Relaxed crystal structures

U2Fe3Co (R-3m), relaxed in r2SCAN:
{"group": "R-3m", "cell": {"a": 4.923, "c": 12.692}, "sites": [["U", "6c", 0, 0, 0.3771], ["Co", "3a", 0, 0, 0], ["Fe", "9d", 0.5, 0, 0.5]]}

Pa2Fe3Co (R-3m), relaxed in r2SCAN:
{"group": "R-3m", "cell": {"a": 4.928, "c": 13.047}, "sites": [["Pa", "6c", 0, 0, 0.3711], ["Co", "3a", 0, 0, 0], ["Fe", "9d", 0.5, 0, 0.5]]}

Pa2Fe3Co (P63/mmc), relaxed in r2SCAN:
{"group": "P6_3/mmc", "cell": {"a": 4.96, "c": 8.733}, "sites": [["Pa", "4f", "1/3", "2/3", 0.0555], ["Co", "2a", 0, 0, 0], ["Fe", "6h", 0.8354, 0.6708, 0.25]]}

Np2Fe3Co (P63/mmc), relaxed in r2SCAN:
{"group": "P6_3/mmc", "cell": {"a": 5.276, "c": 7.84}, "sites": [["Np", "4f", "1/3", "2/3", 0.0558], ["Co", "2a", 0, 0, 0], ["Fe", "6h", 0.8361, 0.6722, 0.25]]}

Pa2Fe3Co (Cmcm), relaxed in r2SCAN:
{"group": "Cmcm", "cell": {"a": 4.991, "b": 9.191, "c": 8.069}, "sites": [["Pa", "8f", 0, 0.3258, 0.0646], ["Fe", "4a", 0, 0, 0], ["Co", "4c", 0, 0.8295, 0.25], ["Fe", "8g", 0.2505, 0.0772, 0.25]]}

Pa2Fe3Co (Pmna), relaxed in r2SCAN:
{"group": "Pmna", "cell": {"a": 4.892, "b": 5.263, "c": 7.125}, "sites": [["Pa", "4h", 0, 0.2338, 0.6296], ["Co", "2a", 0, 0, 0], ["Fe", "2d", 0, 0.5, 0], ["Fe", "4g", 0.25, 0.2681, 0.25]]}

Pa2Fe3Co (Cm), relaxed in r2SCAN:
{"group": "Im", "cell": {"a": 7.253, "b": 4.155, "c": 6.794, "beta": 73.9}, "sites": [["Pa", "2a", 0.538, 0, 0.25], ["Pa", "2a", 0.4125, 0, 0.7645], ["Co", "2a", 0.1484, 0, 0.0249], ["Fe", "2a", 0.1495, 0, 0.3987], ["Fe", "2a", 0.7931, 0, 0.9988], ["Fe", "2a", 0.7942, 0, 0.6227]]}
